Relaxed surfaces of Ca2Ta2O6F (Fd-3m)

Miller indices refer to the conventional cell with roughly a = 10.3 Å. A slab's termination, or an adsorbate's site, needn't be the most stable one. Unless it was free, the lattice is the bulk crystal's, which may come from another functional.

A (331) slab (20 Ca, 10 F, 60 O and 20 Ta atoms), relaxed in PBEsol with the first 42 atoms held:
110
Lattice="7.26 0 0 3.63 15.8228 0 0 0 26.5749" pbc="T T F"
O 1.815 6.69 11.226
Ta 3.63 5.829 11.429
Ta 7.26 5.829 11.429
Ca 5.445 13.741 11.429
Ta 9.075 13.741 11.429
O 5.445 4.969 11.632
O 3.348 12.556 11.999
O 7.542 12.556 11.999
O 1.815 2.471 12.221
F 5.445 2.082 12.313
Ca 3.63 0.833 12.607
Ca 7.26 0.833 12.607
O 3.912 7.43 12.627
O 6.978 7.43 12.627
Ta 5.445 8.744 12.607
Ca 9.075 8.744 12.607
O 3.912 10.058 12.587
O 6.978 10.058 12.587
F 5.445 15.406 12.901
O 9.075 15.018 12.993
O 3.348 4.932 13.215
O 7.542 4.932 13.215
O 5.445 12.519 13.582
Ta 1.815 3.748 13.785
Ca 5.445 3.748 13.785
Ta 3.63 11.659 13.785
Ta 7.26 11.659 13.785
O 9.075 10.798 13.987
O 3.348 2.563 14.354
O 7.542 2.563 14.354
O 5.445 8.3 14.576
F 1.815 7.911 14.668
O 3.912 0.065 14.943
O 6.978 0.065 14.943
Ca 3.63 6.662 14.962
Ca 7.26 6.662 14.962
O 3.348 13.26 14.982
O 7.542 13.26 14.982
Ca 5.445 14.574 14.962
Ta 9.075 14.574 14.962
O 1.815 5.024 15.348
F 5.445 5.413 15.257
O 5.445 6.541 7.51
F 1.815 6.244 7.609
O 7.669 14.511 7.693
O 10.481 14.511 7.693
Ca 5.445 13.157 7.782
O 3.354 11.968 7.888
O 7.536 11.968 7.888
Ca 3.666 5.115 8.125
Ca 7.224 5.115 8.125
F 5.445 3.793 8.212
Ta 9.075 12.974 8.24
O 1.815 3.455 8.262
O 3.884 8.97 8.458
O 7.006 8.97 8.458
Ta 5.445 7.951 8.772
O 5.445 0.835 8.897
Ca 9.075 7.974 8.946
O 5.445 15.084 9.159
Ta 7.464 15.579 9.226
Ta 10.686 15.579 9.226
O 4.079 6.673 9.787
O 6.811 6.673 9.787
F 5.445 12.114 9.847
Ca 3.668 10.711 9.935
Ca 7.222 10.711 9.935
O 3.28 1.547 9.991
O 7.61 1.547 9.991
Ta 1.815 2.844 10.007
O 9.075 12.253 10.019
Ca 5.445 2.84 10.153
O 3.224 4.215 10.404
O 7.666 4.215 10.404
F 9.075 9.539 10.515
O 5.445 8.927 10.679
O 3.454 14.936 11.04
O 7.436 14.936 11.04
O 4.048 10.651 15.417
O 6.842 10.651 15.417
O 5.445 2.502 15.96
Ca 9.075 9.565 16.171
Ta 3.713 1.544 16.266
Ta 7.177 1.544 16.266
O 1.815 0.817 16.389
Ta 5.445 9.587 16.358
O 9.075 13.691 16.814
O 3.859 8.442 16.93
O 7.031 8.442 16.93
F 5.445 13.72 17.007
O 3.12 3.209 17.166
O 7.77 3.209 17.166
Ta 1.815 4.7 17.224
O 3.688 5.61 17.205
O 7.202 5.61 17.205
Ca 5.445 4.241 17.386
Ca 3.635 12.427 17.417
Ca 7.255 12.427 17.417
O 5.445 10.854 17.708
F 9.075 11.109 17.685
O 4.066 0.861 18.002
O 6.824 0.861 18.002
Ta 9.075 15.104 18.097
Ta 3.378 7.138 18.308
Ta 7.512 7.138 18.308
Ca 5.445 15.472 18.458
O 5.445 7.057 18.755
O 3.377 14.272 18.822
O 7.513 14.272 18.822
O 9.075 7.976 19.15

A (331) slab (20 Ca, 10 F, 60 O and 20 Ta atoms), relaxed in PBEsol with the first 42 atoms held:
110
Lattice="7.26 0 0 3.63 15.8228 0 0 0 26.7973" pbc="T T F"
O 5.445 12.519 11.449
Ta 1.815 3.748 11.652
Ca 5.445 3.748 11.652
Ta 3.63 11.659 11.652
Ta 7.26 11.659 11.652
O 9.075 10.798 11.854
O 3.348 2.563 12.221
O 7.542 2.563 12.221
O 5.445 8.3 12.443
F 1.815 7.911 12.535
O 3.912 0.065 12.81
O 6.978 0.065 12.81
Ca 3.63 6.662 12.829
Ca 7.26 6.662 12.829
O 3.348 13.26 12.849
O 7.542 13.26 12.849
Ca 5.445 14.574 12.829
Ta 9.075 14.574 12.829
F 5.445 5.413 13.124
O 1.815 5.024 13.215
O 3.912 10.761 13.438
O 6.978 10.761 13.438
O 5.445 2.526 13.804
Ta 3.63 1.666 14.007
Ta 7.26 1.666 14.007
Ta 5.445 9.577 14.007
Ca 9.075 9.577 14.007
O 1.815 0.805 14.21
O 3.912 8.393 14.576
O 6.978 8.393 14.576
O 9.075 14.13 14.799
F 5.445 13.741 14.89
O 3.348 3.266 15.204
O 7.542 3.266 15.204
Ta 1.815 4.58 15.185
Ca 5.445 4.58 15.185
O 3.348 5.894 15.165
O 7.542 5.894 15.165
Ca 3.63 12.492 15.185
Ca 7.26 12.492 15.185
F 9.075 11.243 15.479
O 5.445 10.854 15.571
O 9.067 12.421 7.716
F 5.45 12.191 7.782
O 3.14 4.59 7.941
O 7.554 2.027 8.111
Ca 5.521 3.179 8.057
O 7.609 4.574 8.098
O 3.371 2.045 8.181
Ca 7.269 10.972 8.347
Ca 3.629 10.972 8.353
Ta 1.834 3.063 8.509
O 5.435 9.577 8.523
F 9.079 9.681 8.485
O 5.957 7.126 8.611
O 7.524 14.832 8.708
O 10.645 14.798 8.693
Ta 9.076 13.782 8.991
O 1.758 6.598 9.247
Ca 5.464 13.817 9.186
Ta 7.132 5.897 9.37
Ta 3.387 5.575 9.521
O 5.309 4.853 9.607
O 3.16 12.52 10.034
O 7.725 12.536 10.035
Ca 7.243 0.74 10.067
Ca 3.633 0.769 10.104
F 5.458 2.052 10.13
Ta 5.518 8.567 10.099
O 1.741 2.258 10.263
O 3.945 7.39 10.354
Ca 9.15 8.654 10.408
O 7.108 7.512 10.7
O 4.094 10.048 10.691
O 6.797 10.094 10.656
F 5.447 15.386 10.769
O 9.083 14.732 10.949
O 7.499 4.916 11.126
O 3.407 4.984 11.371
O 6.859 0.61 15.611
O 3.974 0.643 15.695
O 9.095 8.488 16.218
Ca 5.365 15.477 16.312
Ta 3.506 7.417 16.446
Ta 7.425 7.383 16.459
O 5.491 6.819 16.565
Ta 9.069 15.43 16.598
O 1.976 4.005 17.166
O 7.203 11.604 17.196
Ca 3.65 2.351 17.319
F 5.279 3.884 17.353
O 6.772 9.144 17.412
Ta 5.447 10.466 17.42
O 7.665 14.264 17.381
O 3.355 14.38 17.375
O 4.108 9.029 17.491
Ca 7.252 2.671 17.651
Ca 8.93 10.234 17.741
O 3.608 11.522 17.686
O 5.47 1.007 17.836
F 1.76 1.263 17.791
O 3.379 6.356 18.18
Ta 1.494 5.558 18.265
O 7.659 7.112 18.477
Ta 4.187 13.104 18.529
Ca 5.606 5.872 18.598
Ta 7.029 12.85 18.628
O 7.399 4.468 19.049
O 8.273 11.976 19.586
O 5.574 13.699 19.677

A (111) slab (8 Ca, 4 F, 24 O and 8 Ta atoms), relaxed in PBEsol with the first 18 atoms held:
44
Lattice="7.26 0 0 -3.63 6.2873 0 0 0 25.3936" pbc="T T F"
Ca 1.815 1.048 10.984
Ta 5.445 1.048 10.984
Ca 0 4.192 10.984
Ca 3.63 4.192 10.984
F 1.815 3.144 11.725
O 3.912 0.163 11.956
O 6.978 0.163 11.956
O 5.445 2.818 11.956
O 1.815 0.722 13.438
O -0.282 4.355 13.438
O 3.912 4.355 13.438
Ta 0 0 13.948
Ta 3.63 0 13.948
Ta -1.815 3.144 13.948
Ca 1.815 3.144 13.948
O -0.282 1.933 14.459
O 3.912 1.933 14.459
O 1.815 5.566 14.459
O 4.082 0.261 7.504
O 6.808 0.261 7.504
O 5.445 2.622 7.504
Ca -1.815 5.239 7.903
Ta 0.057 2.129 8.017
Ta 3.573 2.129 8.017
Ta 1.815 5.173 8.017
O 1.815 1.241 8.511
O 0.167 4.095 8.511
O 3.463 4.095 8.511
O -0.305 1.92 9.917
O 3.935 1.92 9.917
O 1.815 5.592 9.917
F -1.815 5.239 10.19
O -1.815 3.685 15.743
O -3.161 6.017 15.743
O -0.469 6.017 15.743
F 1.815 3.144 16.134
Ca 0.028 2.112 16.98
Ca 3.602 2.112 16.98
Ca 1.815 5.207 16.98
Ta -1.815 5.239 17.19
F 5.445 1.048 17.547
O 1.815 0.749 17.821
O -0.259 4.341 17.821
O 3.889 4.341 17.821

A (211) slab (20 Ca, 10 F, 60 O and 20 Ta atoms), relaxed in PBEsol with the first 44 atoms held:
110
Lattice="7.26 0 0 0 17.7833 0 0 0 25.4989" pbc="T T F"
O 0.282 7.92 10.817
O 3.348 7.92 10.817
O 0.282 12.366 10.817
O 3.348 12.366 10.817
Ta 0 5.928 10.98
Ta 3.63 5.928 10.98
Ca 0 14.819 10.98
Ca 3.63 14.819 10.98
O 3.912 3.935 11.143
O 6.978 3.935 11.143
O 3.912 17.273 11.143
O 6.978 17.273 11.143
O 1.815 5.417 11.702
O 1.815 9.863 11.702
Ca 1.815 2.964 12.028
Ta 5.445 2.964 12.028
F 5.445 9.633 12.028
Ta 1.815 11.856 12.028
Ca 5.445 11.856 12.028
F 5.445 14.078 12.028
O 1.815 0.51 12.354
O 1.815 13.848 12.354
O 3.912 1.992 12.912
O 6.978 1.992 12.912
O 3.912 6.438 12.912
O 6.978 6.438 12.912
Ta 0 0 13.076
Ta 3.63 0 13.076
Ca 0 8.892 13.076
Ca 3.63 8.892 13.076
O 0.282 11.345 13.239
O 3.348 11.345 13.239
O 0.282 15.791 13.239
O 3.348 15.791 13.239
O 5.445 3.935 13.797
O 5.445 17.273 13.797
F 1.815 3.705 14.123
Ca 1.815 5.928 14.123
Ta 5.445 5.928 14.123
F 1.815 8.151 14.123
Ta 1.815 14.819 14.123
Ca 5.445 14.819 14.123
O 5.445 7.92 14.449
O 5.445 12.366 14.449
Ca 1.815 13.922 7.357
F 5.445 3.593 7.737
Ca 5.445 5.841 7.665
F 5.445 7.904 7.797
O 1.815 3.854 7.924
O 1.815 12.018 8.342
Ta 5.445 14.198 8.27
Ta 1.815 5.685 8.403
O 1.815 7.625 8.377
O 0.041 13.899 8.583
O 3.589 13.899 8.583
O 3.95 0.569 8.679
O 6.94 0.569 8.679
Ca 3.672 2.824 8.886
Ca 7.218 2.824 8.886
O 3.665 5.56 8.943
O 7.225 5.56 8.943
Ta 3.8 11.863 9.004
Ta 7.09 11.863 9.004
O 0.386 9.968 9.097
O 3.244 9.968 9.097
O 5.445 15.829 9.311
Ta 5.445 17.776 9.649
Ca 5.445 8.76 9.787
Ta 1.815 8.892 9.827
O 5.445 10.994 9.751
F 1.815 15.541 9.864
F 1.815 2.149 9.993
Ca 1.815 17.729 10.042
O 5.445 1.856 10.467
O 5.445 6.351 10.642
O 0.378 13.745 14.827
O 3.252 13.745 14.827
O 0.512 0.192 14.884
O 3.118 0.192 14.884
O 3.753 5.42 15.182
O 7.137 5.42 15.182
Ta 3.703 11.812 15.351
Ta 7.187 11.812 15.351
Ca 0.111 2.947 15.576
Ca 3.519 2.947 15.576
O 4.119 9.941 15.561
O 6.771 9.941 15.561
O 1.815 11.344 15.561
O 1.815 15.68 15.841
F 5.445 1.992 16.059
Ta 5.445 8.536 16.246
F 5.445 15.369 16.255
Ca 5.445 17.663 16.369
Ca 1.815 8.871 16.515
Ta 1.815 17.728 16.522
O 1.815 1.793 16.608
O 1.815 6.456 16.964
O 3.921 12.54 17.021
O 6.969 12.54 17.021
Ca 0.13 14.727 16.985
Ca 3.5 14.727 16.985
Ta 3.802 5.875 17.065
Ta 7.088 5.875 17.065
O 3.894 8.036 17.224
O 6.996 8.036 17.224
O 0.244 17.052 17.399
O 3.386 17.052 17.399
O 0.12 4.152 17.462
O 3.51 4.152 17.462
O 5.445 5.97 18.113
